Relaxed surfaces of Mg2Au5Al (Pbam)

Miller indices refer to the conventional cell with roughly a = 5.7 Å, b = 11.1 Å, c = 4.4 Å. A slab's termination, or an adsorbate's site, needn't be the most stable one. Unless it was free, the lattice is the bulk crystal's, which may come from another functional.

A (201) slab with O added as an adsorbate (Al8Au40Mg16O), relaxed in RPBE with the first 32 atoms held:
65
Lattice="10.5781 0 0 0 11.3253 0 0 0 22.3121" pbc="T T F"
Au 5.97 1.105 5.839
Au 0.681 4.557 5.839
Au 3.203 2.674 5.91
Au 8.492 2.988 5.91
Mg 0.552 1.68 5.959
Mg 5.841 3.983 5.959
Au 8.814 0.002 6.306
Au 3.525 5.661 6.306
Al 3.595 0.098 6.36
Al 8.884 5.564 6.36
Au 8.874 8.207 6.426
Au 3.585 8.781 6.426
Au 6.319 6.774 6.49
Au 1.03 10.214 6.49
Mg 1.063 7.276 6.602
Mg 6.352 9.712 6.602
Mg 7.373 1.615 8.231
Mg 2.084 4.048 8.231
Au 2.174 1.141 8.398
Au 7.463 4.522 8.398
Au 10.082 2.667 8.479
Au 4.793 2.996 8.479
Al 4.977 5.677 8.595
Al 10.266 11.311 8.595
Au 4.992 0.014 8.81
Au 10.281 5.648 8.81
Au 5.133 8.303 8.935
Au 10.422 8.685 8.935
Mg 7.852 7.317 8.956
Mg 2.563 9.671 8.956
Au 2.519 6.765 9.064
Au 7.808 10.223 9.064
Au 3.696 4.563 10.713
Au 9.024 1.065 10.805
Mg 3.636 1.655 10.83
Mg 8.945 3.998 10.845
Au 6.396 2.631 10.875
Au 1.026 2.951 10.939
Au 6.549 5.654 11.003
Au 1.223 11.282 10.997
Al 6.485 0.009 11.179
Al 1.264 5.645 11.205
Au 9.35 6.821 11.386
Au 1.399 8.357 11.361
Au 6.72 8.678 11.36
Au 3.982 10.21 11.432
Mg 4.155 7.291 11.501
Mg 9.386 9.704 11.697
Au 2.812 2.917 13.222
Mg 5.283 4.115 13.215
Au 5.02 1.152 13.345
Au 10.543 4.59 13.28
Mg 10.505 1.602 13.355
Au 7.994 3.12 13.42
Al 7.979 5.719 13.409
Au 7.783 0.207 13.488
Au 2.792 5.814 13.514
Al 2.638 11.261 13.559
Au 3.076 8.664 13.845
Au 5.614 6.839 13.908
Mg 0.361 7.358 13.852
Mg 5.658 9.715 13.901
Au 8.141 8.226 14.065
O 1.14 0.413 14.335
Au 10.218 9.959 14.315

A (201) slab with CO added as an adsorbate (Al8Au40CMg16O), relaxed in RPBE with the first 32 atoms held:
66
Lattice="10.5781 0 0 0 11.3253 0 0 0 22.3121" pbc="T T F"
Au 5.97 1.105 5.839
Au 0.681 4.557 5.839
Au 3.203 2.674 5.91
Au 8.492 2.988 5.91
Mg 0.552 1.68 5.959
Mg 5.841 3.983 5.959
Au 8.814 0.002 6.306
Au 3.525 5.661 6.306
Al 3.595 0.098 6.36
Al 8.884 5.564 6.36
Au 8.874 8.207 6.426
Au 3.585 8.781 6.426
Au 6.319 6.774 6.49
Au 1.03 10.214 6.49
Mg 1.063 7.276 6.602
Mg 6.352 9.712 6.602
Mg 7.373 1.615 8.231
Mg 2.084 4.048 8.231
Au 2.174 1.141 8.398
Au 7.463 4.522 8.398
Au 10.082 2.667 8.479
Au 4.793 2.996 8.479
Al 4.977 5.677 8.595
Al 10.266 11.311 8.595
Au 4.992 0.014 8.81
Au 10.281 5.648 8.81
Au 5.133 8.303 8.935
Au 10.422 8.685 8.935
Mg 7.852 7.317 8.956
Mg 2.563 9.671 8.956
Au 2.519 6.765 9.064
Au 7.808 10.223 9.064
Au 8.982 1.113 10.733
Au 3.692 4.564 10.739
Mg 3.651 1.658 10.841
Mg 8.947 4.015 10.849
Au 6.379 2.669 10.874
Au 1.083 3.01 10.882
Au 6.529 5.684 11.006
Au 1.234 11.314 11.006
Al 6.534 0.028 11.207
Al 1.246 5.642 11.214
Au 1.418 8.336 11.322
Au 9.351 6.808 11.399
Au 6.706 8.663 11.367
Au 4.071 10.193 11.451
Mg 4.129 7.29 11.56
Mg 9.425 9.713 11.561
Mg 10.445 1.616 13.209
Mg 5.157 4.055 13.206
Au 5.193 1.147 13.277
Au 10.49 4.547 13.319
Au 2.636 2.562 13.387
Au 7.934 3.12 13.382
Al 7.951 5.767 13.441
Al 2.593 11.242 13.432
Au 7.994 0.013 13.475
Au 2.709 5.68 13.495
Au 5.573 6.759 13.925
Mg 0.37 7.339 13.864
Au 8.317 8.351 13.885
Au 2.958 8.65 13.861
Mg 5.658 9.669 13.93
Au 0.229 10.222 13.975
C 5.407 9.893 16.227
O 5.255 9.963 17.356

A (041) slab with O added as an adsorbate (Al8Au40Mg16O), relaxed in RPBE with the first 32 atoms held:
65
Lattice="5.7337 0 0 0 21.0796 0 0 0 21.9668" pbc="T T F"
Au 4.682 3.618 5.839
Au 3.918 14.158 5.839
Au 2.845 1.147 6.045
Mg 4.791 8.927 6.043
Au 0.022 11.687 6.045
Mg 3.81 19.467 6.043
Au 0.31 6.299 6.056
Au 2.557 16.839 6.056
Al 5.702 1.263 6.206
Au 3.169 6.533 6.185
Au 1.873 9.323 6.247
Al 2.899 11.802 6.206
Au 5.432 17.073 6.185
Au 0.994 19.863 6.247
Mg 1.85 3.899 6.268
Mg 1.017 14.439 6.268
Mg 4.717 5.204 8.236
Mg 3.883 15.744 8.236
Au 3.874 10.431 8.309
Au 4.727 20.971 8.309
Al 2.786 7.943 8.432
Al 0.081 18.483 8.432
Au 0.454 2.587 8.475
Au 2.413 13.126 8.475
Mg 1.916 0.169 8.627
Au 0.048 7.946 8.596
Mg 0.951 10.709 8.627
Au 2.819 18.486 8.596
Au 3.315 2.77 8.736
Au 5.286 13.309 8.736
Au 1.827 5.434 8.875
Au 1.04 15.974 8.875
Au 3.904 6.752 10.595
Au 4.695 17.295 10.608
Au 2.435 9.416 10.742
Au 0.415 19.925 10.793
Mg 4.872 1.429 10.89
Au 0.04 4.191 10.905
Mg 3.832 11.992 10.859
Au 2.931 14.727 10.864
Al 2.971 4.235 10.999
Au 5.297 9.591 10.998
Al 5.649 14.768 11.045
Au 3.292 20.146 11.039
Au 1.014 12.282 11.141
Mg 1.875 17.452 11.132
Au 1.975 1.702 11.176
Mg 1.006 6.975 11.207
Au 4.038 2.988 13.151
Au 2.582 5.725 13.25
Mg 3.955 8.294 13.231
Au 4.763 13.357 13.247
Al 0.116 10.901 13.266
Au 0.363 16.146 13.283
Au 3.261 16.372 13.341
Al 2.973 0.52 13.443
Au 5.446 5.839 13.413
Mg 1.942 13.753 13.439
Au 1.615 18.885 13.416
Mg 4.58 18.91 13.424
Mg 1.127 3.244 13.497
Au 2.913 11.019 13.46
Au 1.111 8.517 13.601
Au 0.498 0.553 13.797
O 4.14 20.612 14.287

A (041) slab with O added as an adsorbate (Al8Au40Mg16O), relaxed in RPBE with the first 32 atoms held:
65
Lattice="5.7337 0 0 0 21.0796 0 0 0 21.9668" pbc="T T F"
Au 4.682 3.618 5.839
Au 3.918 14.158 5.839
Au 2.845 1.147 6.045
Mg 4.791 8.927 6.043
Au 0.022 11.687 6.045
Mg 3.81 19.467 6.043
Au 0.31 6.299 6.056
Au 2.557 16.839 6.056
Al 5.702 1.263 6.206
Au 3.169 6.533 6.185
Au 1.873 9.323 6.247
Al 2.899 11.802 6.206
Au 5.432 17.073 6.185
Au 0.994 19.863 6.247
Mg 1.85 3.899 6.268
Mg 1.017 14.439 6.268
Mg 4.717 5.204 8.236
Mg 3.883 15.744 8.236
Au 3.874 10.431 8.309
Au 4.727 20.971 8.309
Al 2.786 7.943 8.432
Al 0.081 18.483 8.432
Au 0.454 2.587 8.475
Au 2.413 13.126 8.475
Mg 1.916 0.169 8.627
Au 0.048 7.946 8.596
Mg 0.951 10.709 8.627
Au 2.819 18.486 8.596
Au 3.315 2.77 8.736
Au 5.286 13.309 8.736
Au 1.827 5.434 8.875
Au 1.04 15.974 8.875
Au 3.902 6.702 10.603
Au 4.73 17.345 10.622
Au 2.442 9.386 10.73
Au 2.936 14.746 10.833
Au 0.379 20.035 10.832
Au 0.058 4.192 10.923
Mg 3.822 11.987 10.85
Mg 4.728 1.482 11.029
Al 2.888 4.213 10.999
Au 5.3 9.585 10.99
Al 5.646 14.783 11.041
Au 1.867 1.696 11.098
Au 1.003 12.277 11.14
Au 3.228 20.143 11.053
Mg 0.987 6.972 11.214
Mg 1.88 17.497 11.186
Au 4.015 3.337 13.184
Mg 3.967 8.308 13.224
Au 4.776 13.362 13.239
Mg 4.755 18.864 13.222
Au 2.533 5.803 13.307
Al 0.105 10.897 13.264
Au 0.446 16.113 13.304
Au 3.366 16.216 13.349
Au 2.934 11.002 13.446
Mg 1.959 13.704 13.442
Al 2.375 0.155 13.486
Au 5.443 5.901 13.48
Mg 1.127 3.118 13.596
Au 1.137 8.534 13.6
Au 1.85 18.708 13.685
Au 4.784 0.605 13.82
O 1.256 1.278 14.229

A (041) slab with CO added as an adsorbate (Al8Au40CMg16O), relaxed in RPBE with the first 32 atoms held:
66
Lattice="5.7337 0 0 0 21.0796 0 0 0 21.9668" pbc="T T F"
Au 4.682 3.618 5.839
Au 3.918 14.158 5.839
Au 2.845 1.147 6.045
Mg 4.791 8.927 6.043
Au 0.022 11.687 6.045
Mg 3.81 19.467 6.043
Au 0.31 6.299 6.056
Au 2.557 16.839 6.056
Al 5.702 1.263 6.206
Au 3.169 6.533 6.185
Au 1.873 9.323 6.247
Al 2.899 11.802 6.206
Au 5.432 17.073 6.185
Au 0.994 19.863 6.247
Mg 1.85 3.899 6.268
Mg 1.017 14.439 6.268
Mg 4.717 5.204 8.236
Mg 3.883 15.744 8.236
Au 3.874 10.431 8.309
Au 4.727 20.971 8.309
Al 2.786 7.943 8.432
Al 0.081 18.483 8.432
Au 0.454 2.587 8.475
Au 2.413 13.126 8.475
Mg 1.916 0.169 8.627
Au 0.048 7.946 8.596
Mg 0.951 10.709 8.627
Au 2.819 18.486 8.596
Au 3.315 2.77 8.736
Au 5.286 13.309 8.736
Au 1.827 5.434 8.875
Au 1.04 15.974 8.875
Au 3.898 6.741 10.589
Au 4.704 17.27 10.6
Au 2.418 9.411 10.733
Au 0.464 19.914 10.718
Mg 4.8 1.442 10.809
Mg 3.818 12.009 10.849
Au 5.714 4.207 10.902
Au 2.919 14.766 10.872
Al 2.951 4.223 11.025
Au 5.276 9.591 10.991
Al 5.658 14.756 11.037
Au 3.336 20.1 10.986
Au 1.871 1.719 11.197
Mg 1.005 6.98 11.207
Au 1.003 12.267 11.158
Mg 1.862 17.486 11.252
Au 3.916 2.844 13.157
Au 2.56 5.669 13.236
Mg 3.897 8.288 13.213
Au 4.737 13.391 13.244
Mg 4.722 18.771 13.216
Al 2.897 0.335 13.259
Al 0.037 10.912 13.273
Au 0.3 16.139 13.298
Au 5.708 0.409 13.373
Au 5.417 5.872 13.383
Au 2.898 11.017 13.426
Mg 1.92 13.752 13.447
Au 3.173 16.373 13.444
Mg 0.982 3.219 13.503
Au 1.057 8.551 13.604
Au 1.832 19.071 13.623
C 1.186 3.057 15.802
O 1.282 2.99 16.938

A (041) slab with CO added as an adsorbate (Al8Au40CMg16O), relaxed in RPBE with the first 32 atoms held:
66
Lattice="5.7337 0 0 0 21.0796 0 0 0 21.9668" pbc="T T F"
Au 4.682 3.618 5.839
Au 3.918 14.158 5.839
Au 2.845 1.147 6.045
Mg 4.791 8.927 6.043
Au 0.022 11.687 6.045
Mg 3.81 19.467 6.043
Au 0.31 6.299 6.056
Au 2.557 16.839 6.056
Al 5.702 1.263 6.206
Au 3.169 6.533 6.185
Au 1.873 9.323 6.247
Al 2.899 11.802 6.206
Au 5.432 17.073 6.185
Au 0.994 19.863 6.247
Mg 1.85 3.899 6.268
Mg 1.017 14.439 6.268
Mg 4.717 5.204 8.236
Mg 3.883 15.744 8.236
Au 3.874 10.431 8.309
Au 4.727 20.971 8.309
Al 2.786 7.943 8.432
Al 0.081 18.483 8.432
Au 0.454 2.587 8.475
Au 2.413 13.126 8.475
Mg 1.916 0.169 8.627
Au 0.048 7.946 8.596
Mg 0.951 10.709 8.627
Au 2.819 18.486 8.596
Au 3.315 2.77 8.736
Au 5.286 13.309 8.736
Au 1.827 5.434 8.875
Au 1.04 15.974 8.875
Au 3.887 6.739 10.607
Au 4.73 17.285 10.606
Au 2.41 9.394 10.73
Au 0.502 19.923 10.718
Mg 4.806 1.474 10.813
Mg 3.823 11.989 10.849
Au 5.676 4.233 10.867
Au 2.933 14.739 10.857
Al 2.904 4.207 11.005
Au 5.27 9.568 10.996
Al 5.669 14.754 11.041
Au 3.377 20.106 11.028
Au 1.897 1.66 11.243
Mg 0.998 6.96 11.232
Au 1.006 12.249 11.152
Mg 1.902 17.461 11.199
Au 3.896 2.92 13.182
Mg 3.9 8.269 13.225
Au 4.761 13.381 13.239
Mg 4.748 18.762 13.215
Au 5.668 0.458 13.35
Au 2.559 5.644 13.275
Al 0.058 10.89 13.268
Au 0.387 16.156 13.287
Al 2.906 0.355 13.358
Mg 0.959 3.246 13.407
Au 5.418 5.855 13.43
Au 2.908 10.994 13.418
Mg 1.941 13.726 13.441
Au 3.265 16.31 13.383
Au 1.063 8.522 13.621
Au 1.84 19.009 13.551
C 2.704 0.525 15.398
O 2.629 0.574 16.548

A (201) slab with O2H added as an adsorbate (Al8Au40HMg16O2), relaxed in r2SCAN with the first 32 atoms held:
67
Lattice="10.3391 0 0 0 11.1437 0 0 0 22.1009" pbc="T T F"
Au 2.166 1.153 5.947
Mg 7.257 1.593 5.877
Mg 2.087 3.979 5.877
Au 7.336 4.419 5.947
Au 9.828 2.641 5.957
Au 4.658 2.931 5.957
Au 4.958 0.024 6.323
Al 10.157 0.051 6.287
Al 4.988 5.52 6.287
Au 10.127 5.548 6.323
Au 5.03 8.148 6.435
Au 10.2 8.568 6.435
Au 2.522 6.708 6.487
Mg 7.718 7.139 6.476
Mg 2.549 9.577 6.476
Au 7.691 10.008 6.487
Mg 3.614 1.599 8.245
Mg 8.783 3.973 8.245
Au 8.833 1.104 8.338
Au 3.663 4.467 8.338
Au 6.258 2.614 8.381
Au 1.088 2.957 8.381
Al 1.242 5.606 8.554
Al 6.412 11.109 8.554
Au 1.251 0.022 8.686
Au 6.421 5.55 8.686
Au 1.414 8.213 8.849
Au 6.584 8.503 8.849
Mg 4.049 7.191 8.887
Mg 9.218 9.525 8.887
Au 9.162 6.679 8.95
Au 3.992 10.037 8.95
Au 5.176 1.113 10.641
Au 0.051 4.453 10.645
Mg 10.324 1.601 10.709
Au 7.831 2.858 10.663
Mg 5.142 3.956 10.701
Au 2.588 2.679 10.763
Au 2.805 5.619 10.912
Au 7.955 11.088 10.914
Al 2.753 0.052 11.015
Al 7.942 5.496 11.002
Au 8.07 8.137 11.241
Au 2.917 8.512 11.232
Au 0.37 10.014 11.245
Mg 0.396 7.165 11.301
Mg 5.589 9.57 11.264
Au 5.555 6.583 11.529
Au 6.775 4.204 13
Au 1.428 1.14 13.11
Mg 6.651 1.44 13.119
Mg 1.483 3.97 13.147
Au 9.292 2.574 13.17
Au 4.177 2.962 13.163
Au 9.409 5.553 13.222
Au 4.128 0.117 13.272
Al 9.412 11.067 13.308
Al 4.202 5.501 13.51
Au 4.622 8.528 13.492
Au 1.872 6.689 13.575
Au 9.752 8.425 13.616
Au 7.148 9.892 13.572
Mg 1.926 9.552 13.72
Mg 7.158 7.103 13.877
O 4.723 6.18 15.121
O 6.18 6.142 15.429
H 6.352 5.187 15.514

A (201) slab with O2H added as an adsorbate (Al8Au40HMg16O2), relaxed in r2SCAN with the first 32 atoms held:
67
Lattice="10.3391 0 0 0 11.1437 0 0 0 22.1009" pbc="T T F"
Au 2.166 1.153 5.947
Mg 7.257 1.593 5.877
Mg 2.087 3.979 5.877
Au 7.336 4.419 5.947
Au 9.828 2.641 5.957
Au 4.658 2.931 5.957
Au 4.958 0.024 6.323
Al 10.157 0.051 6.287
Al 4.988 5.52 6.287
Au 10.127 5.548 6.323
Au 5.03 8.148 6.435
Au 10.2 8.568 6.435
Au 2.522 6.708 6.487
Mg 7.718 7.139 6.476
Mg 2.549 9.577 6.476
Au 7.691 10.008 6.487
Mg 3.614 1.599 8.245
Mg 8.783 3.973 8.245
Au 8.833 1.104 8.338
Au 3.663 4.467 8.338
Au 6.258 2.614 8.381
Au 1.088 2.957 8.381
Al 1.242 5.606 8.554
Al 6.412 11.109 8.554
Au 1.251 0.022 8.686
Au 6.421 5.55 8.686
Au 1.414 8.213 8.849
Au 6.584 8.503 8.849
Mg 4.049 7.191 8.887
Mg 9.218 9.525 8.887
Au 9.162 6.679 8.95
Au 3.992 10.037 8.95
Au 2.702 2.721 10.634
Au 0 4.447 10.632
Au 5.228 1.117 10.661
Mg 10.336 1.605 10.731
Mg 5.171 3.974 10.713
Au 7.776 2.882 10.793
Au 2.78 5.625 10.927
Au 7.965 11.089 10.895
Al 2.777 0.07 11.011
Al 7.914 5.515 11.016
Au 5.518 6.713 11.242
Au 8.063 8.191 11.202
Au 2.894 8.583 11.249
Mg 0.408 7.139 11.27
Mg 5.571 9.559 11.336
Au 0.38 10.126 11.485
Au 1.746 1.448 13.017
Mg 1.474 4.182 13.115
Au 6.591 4.446 13.111
Mg 6.676 1.586 13.157
Au 9.414 2.486 13.202
Au 4.149 3.049 13.2
Au 4.245 0.003 13.253
Au 9.283 5.418 13.26
Al 4.215 5.692 13.307
Au 9.695 8.196 13.486
Au 1.935 6.896 13.577
Al 9.373 11.069 13.552
Mg 7.063 7.161 13.722
Au 4.543 8.306 13.651
Au 7.037 10.005 13.656
Mg 1.888 9.717 13.953
O 0.248 10.543 14.844
H 0.764 1.154 15.439
O 0.462 0.371 15.944

A (201) slab with O2H added as an adsorbate (Al8Au40HMg16O2), relaxed in r2SCAN with the first 32 atoms held:
67
Lattice="10.3391 0 0 0 11.1437 0 0 0 22.1009" pbc="T T F"
Au 2.166 1.153 5.947
Mg 7.257 1.593 5.877
Mg 2.087 3.979 5.877
Au 7.336 4.419 5.947
Au 9.828 2.641 5.957
Au 4.658 2.931 5.957
Au 4.958 0.024 6.323
Al 10.157 0.051 6.287
Al 4.988 5.52 6.287
Au 10.127 5.548 6.323
Au 5.03 8.148 6.435
Au 10.2 8.568 6.435
Au 2.522 6.708 6.487
Mg 7.718 7.139 6.476
Mg 2.549 9.577 6.476
Au 7.691 10.008 6.487
Mg 3.614 1.599 8.245
Mg 8.783 3.973 8.245
Au 8.833 1.104 8.338
Au 3.663 4.467 8.338
Au 6.258 2.614 8.381
Au 1.088 2.957 8.381
Al 1.242 5.606 8.554
Al 6.412 11.109 8.554
Au 1.251 0.022 8.686
Au 6.421 5.55 8.686
Au 1.414 8.213 8.849
Au 6.584 8.503 8.849
Mg 4.049 7.191 8.887
Mg 9.218 9.525 8.887
Au 9.162 6.679 8.95
Au 3.992 10.037 8.95
Au 5.204 1.083 10.62
Mg 10.314 1.611 10.696
Au 7.809 2.912 10.724
Mg 5.167 3.963 10.653
Au 0.068 4.463 10.659
Au 2.584 2.642 10.787
Au 7.962 11.124 10.92
Al 2.786 0.014 11.04
Al 7.953 5.52 11.021
Mg 0.367 7.187 11.241
Au 8.1 8.174 11.238
Au 2.952 8.471 11.242
Au 0.365 10.022 11.234
Au 2.841 5.476 11.257
Au 5.55 6.657 11.272
Mg 5.588 9.523 11.317
Au 4.388 2.772 12.966
Au 1.475 1.1 13.067
Mg 6.735 1.458 13.141
Au 6.769 4.351 13.121
Au 9.327 2.57 13.174
Mg 1.457 3.95 13.265
Au 9.408 5.572 13.251
Au 4.267 11.023 13.259
Al 9.396 11.08 13.293
Al 4.414 5.493 13.445
Au 1.643 6.943 13.49
Au 4.576 8.153 13.613
Au 7.056 9.91 13.626
Au 9.635 8.528 13.685
Mg 1.928 9.604 13.743
Mg 7.12 7.099 13.771
O 3.371 5.393 14.937
O 2.525 4.162 15.041
H 3.183 3.472 15.237

A (041) slab with O2H added as an adsorbate (Al16Au80HMg32O2), relaxed in r2SCAN with the first 64 atoms held:
131
Lattice="11.2557 0 0 0 20.6174 0 0 0 21.81" pbc="T T F"
Au 4.568 3.612 5.938
Au 10.196 3.612 5.938
Au 3.874 13.921 5.938
Au 9.502 13.921 5.938
Mg 4.641 8.799 5.98
Mg 10.269 8.799 5.98
Mg 3.801 19.108 5.98
Mg 9.429 19.108 5.98
Au 2.802 1.174 6.094
Au 8.429 1.174 6.094
Au 0.325 6.245 6.118
Au 5.952 6.245 6.118
Au 0.012 11.482 6.094
Au 5.64 11.482 6.094
Au 2.489 16.554 6.118
Au 8.117 16.554 6.118
Al 0.003 1.268 6.166
Al 5.631 1.268 6.166
Mg 1.785 3.858 6.174
Mg 7.413 3.858 6.174
Au 3.136 6.402 6.217
Au 8.764 6.402 6.217
Al 2.811 11.577 6.166
Al 8.439 11.577 6.166
Mg 1.029 14.167 6.174
Mg 6.656 14.167 6.174
Au 5.306 16.711 6.217
Au 10.934 16.711 6.217
Au 1.782 9.128 6.294
Au 7.41 9.128 6.294
Au 1.032 19.437 6.294
Au 6.659 19.437 6.294
Mg 4.631 5.168 8.252
Mg 10.259 5.168 8.252
Au 3.808 10.279 8.252
Au 9.436 10.279 8.252
Mg 3.811 15.476 8.252
Mg 9.439 15.476 8.252
Au 4.634 20.588 8.252
Au 10.262 20.588 8.252
Au 0.445 2.601 8.408
Au 6.073 2.601 8.408
Al 2.747 7.836 8.401
Al 8.375 7.836 8.401
Au 2.369 12.91 8.408
Au 7.997 12.91 8.408
Al 0.067 18.144 8.401
Al 5.695 18.144 8.401
Au 0.017 7.866 8.532
Au 5.644 7.866 8.532
Au 2.797 18.175 8.532
Au 8.425 18.175 8.532
Mg 1.865 0.232 8.592
Mg 7.493 0.232 8.592
Mg 0.949 10.541 8.592
Mg 6.576 10.541 8.592
Au 3.246 2.771 8.662
Au 8.873 2.771 8.662
Au 5.196 13.08 8.662
Au 10.824 13.08 8.662
Au 1.791 5.373 8.782
Au 7.419 5.373 8.782
Au 1.023 15.682 8.782
Au 6.651 15.682 8.782
Au 3.858 6.657 10.53
Au 9.488 6.691 10.538
Au 4.578 16.975 10.531
Au 10.221 16.977 10.531
Au 2.425 9.253 10.636
Mg 4.673 1.505 10.722
Mg 10.301 1.511 10.72
Au 8.071 9.289 10.675
Mg 3.761 11.826 10.67
Mg 9.411 11.842 10.729
Au 8.399 14.549 10.738
Au 0.409 19.579 10.661
Au 6.036 19.584 10.652
Au 5.619 4.186 10.791
Au 11.234 4.195 10.791
Au 2.781 14.472 10.826
Al 2.888 4.197 10.897
Al 8.512 4.221 10.909
Au 5.243 9.448 10.89
Au 10.866 9.515 10.924
Al 5.535 14.523 10.892
Al 11.216 14.522 10.89
Au 3.236 19.756 10.905
Au 8.862 19.763 10.905
Au 6.644 12.091 11.05
Au 1.808 1.769 11.064
Au 7.437 1.772 11.053
Mg 1.026 6.888 11.066
Mg 6.652 6.886 11.062
Mg 1.803 17.186 11.078
Mg 7.424 17.203 11.072
Au 0.981 12.106 11.247
Au 9.974 13.462 12.944
Au 3.852 2.886 13.034
Au 9.457 2.908 13.028
Au 4.538 13.256 13.015
Al 2.79 0.458 13.148
Al 8.413 0.469 13.148
Au 2.55 5.589 13.088
Au 8.187 5.654 13.106
Mg 3.885 8.127 13.129
Au 3.1 10.768 13.096
Al 5.727 10.798 13.138
Au 0.262 15.95 13.116
Au 5.866 15.962 13.091
Mg 4.547 18.491 13.139
Mg 10.186 18.5 13.13
Au 5.606 0.546 13.237
Au 11.22 0.565 13.229
Au 5.368 5.8 13.215
Au 11.001 5.865 13.208
Mg 9.524 8.245 13.16
Au 3.06 16.082 13.249
Mg 6.626 3.242 13.341
Mg 0.975 3.252 13.336
Au 1.084 8.6 13.319
Au 8.513 10.943 13.285
Au 8.682 16.147 13.253
Au 6.742 8.44 13.365
Al 11.172 10.939 13.368
Mg 7.309 13.577 13.381
Au 1.714 18.739 13.391
Au 7.34 18.747 13.391
Mg 1.765 13.501 13.598
O 0.861 11.964 14.598
H 10.592 12.835 15.383
O 0.093 12.373 15.797

A (041) slab with O2H added as an adsorbate (Al16Au80HMg32O2), relaxed in r2SCAN with the first 64 atoms held:
131
Lattice="11.2557 0 0 0 20.6174 0 0 0 21.81" pbc="T T F"
Au 4.568 3.612 5.938
Au 10.196 3.612 5.938
Au 3.874 13.921 5.938
Au 9.502 13.921 5.938
Mg 4.641 8.799 5.98
Mg 10.269 8.799 5.98
Mg 3.801 19.108 5.98
Mg 9.429 19.108 5.98
Au 2.802 1.174 6.094
Au 8.429 1.174 6.094
Au 0.325 6.245 6.118
Au 5.952 6.245 6.118
Au 0.012 11.482 6.094
Au 5.64 11.482 6.094
Au 2.489 16.554 6.118
Au 8.117 16.554 6.118
Al 0.003 1.268 6.166
Al 5.631 1.268 6.166
Mg 1.785 3.858 6.174
Mg 7.413 3.858 6.174
Au 3.136 6.402 6.217
Au 8.764 6.402 6.217
Al 2.811 11.577 6.166
Al 8.439 11.577 6.166
Mg 1.029 14.167 6.174
Mg 6.656 14.167 6.174
Au 5.306 16.711 6.217
Au 10.934 16.711 6.217
Au 1.782 9.128 6.294
Au 7.41 9.128 6.294
Au 1.032 19.437 6.294
Au 6.659 19.437 6.294
Mg 4.631 5.168 8.252
Mg 10.259 5.168 8.252
Au 3.808 10.279 8.252
Au 9.436 10.279 8.252
Mg 3.811 15.476 8.252
Mg 9.439 15.476 8.252
Au 4.634 20.588 8.252
Au 10.262 20.588 8.252
Au 0.445 2.601 8.408
Au 6.073 2.601 8.408
Al 2.747 7.836 8.401
Al 8.375 7.836 8.401
Au 2.369 12.91 8.408
Au 7.997 12.91 8.408
Al 0.067 18.144 8.401
Al 5.695 18.144 8.401
Au 0.017 7.866 8.532
Au 5.644 7.866 8.532
Au 2.797 18.175 8.532
Au 8.425 18.175 8.532
Mg 1.865 0.232 8.592
Mg 7.493 0.232 8.592
Mg 0.949 10.541 8.592
Mg 6.576 10.541 8.592
Au 3.246 2.771 8.662
Au 8.873 2.771 8.662
Au 5.196 13.08 8.662
Au 10.824 13.08 8.662
Au 1.791 5.373 8.782
Au 7.419 5.373 8.782
Au 1.023 15.682 8.782
Au 6.651 15.682 8.782
Au 9.46 6.665 10.524
Au 4.599 16.987 10.535
Au 10.222 16.989 10.53
Au 3.827 6.706 10.575
Au 8.042 9.281 10.595
Mg 4.676 1.486 10.711
Mg 10.303 1.495 10.726
Au 11.231 4.152 10.741
Au 2.456 9.301 10.684
Mg 9.364 11.82 10.735
Au 0.419 19.586 10.654
Au 6.048 19.574 10.655
Au 5.593 4.175 10.782
Mg 3.773 11.783 10.79
Au 2.816 14.506 10.765
Au 8.42 14.485 10.788
Al 2.878 4.22 10.921
Al 8.511 4.202 10.911
Au 10.85 9.474 10.932
Al 5.563 14.531 10.884
Al 11.18 14.544 10.896
Au 3.242 19.741 10.908
Au 8.873 19.755 10.896
Au 1.819 1.755 11.045
Au 7.439 1.753 11.046
Mg 0.945 6.892 11.019
Au 5.243 9.385 11
Au 0.998 12.104 11.007
Mg 6.587 6.834 11.065
Au 6.563 12.06 11.144
Mg 1.808 17.189 11.057
Mg 7.446 17.189 11.061
Au 3.811 2.826 13.038
Au 9.461 2.893 13.041
Au 2.355 5.694 12.997
Au 10.195 13.329 13.006
Au 4.526 13.363 12.989
Al 2.763 0.425 13.144
Al 8.424 0.451 13.14
Au 8.071 5.632 13.097
Au 0.281 16.006 13.111
Au 5.927 16.003 13.099
Mg 4.567 18.51 13.147
Mg 10.182 18.506 13.145
Au 5.618 0.523 13.224
Au 11.229 0.542 13.235
Au 5.208 5.495 13.16
Au 10.831 5.637 13.165
Mg 9.781 8.167 13.202
Au 7.194 8.393 13.233
Al 5.888 10.689 13.237
Al 0.035 10.875 13.15
Au 3.115 16.141 13.219
Au 8.728 16.11 13.229
Mg 0.991 3.208 13.326
Mg 6.634 3.169 13.33
Au 1.256 8.489 13.253
Au 8.562 10.981 13.349
Mg 7.401 13.58 13.365
Mg 1.75 13.662 13.359
Au 1.708 18.708 13.4
Au 7.362 18.728 13.397
Au 2.558 11.113 13.47
Mg 3.88 8.366 14.048
O 4.576 10.136 14.195
O 4.728 6.88 14.888
H 5.542 6.961 15.392
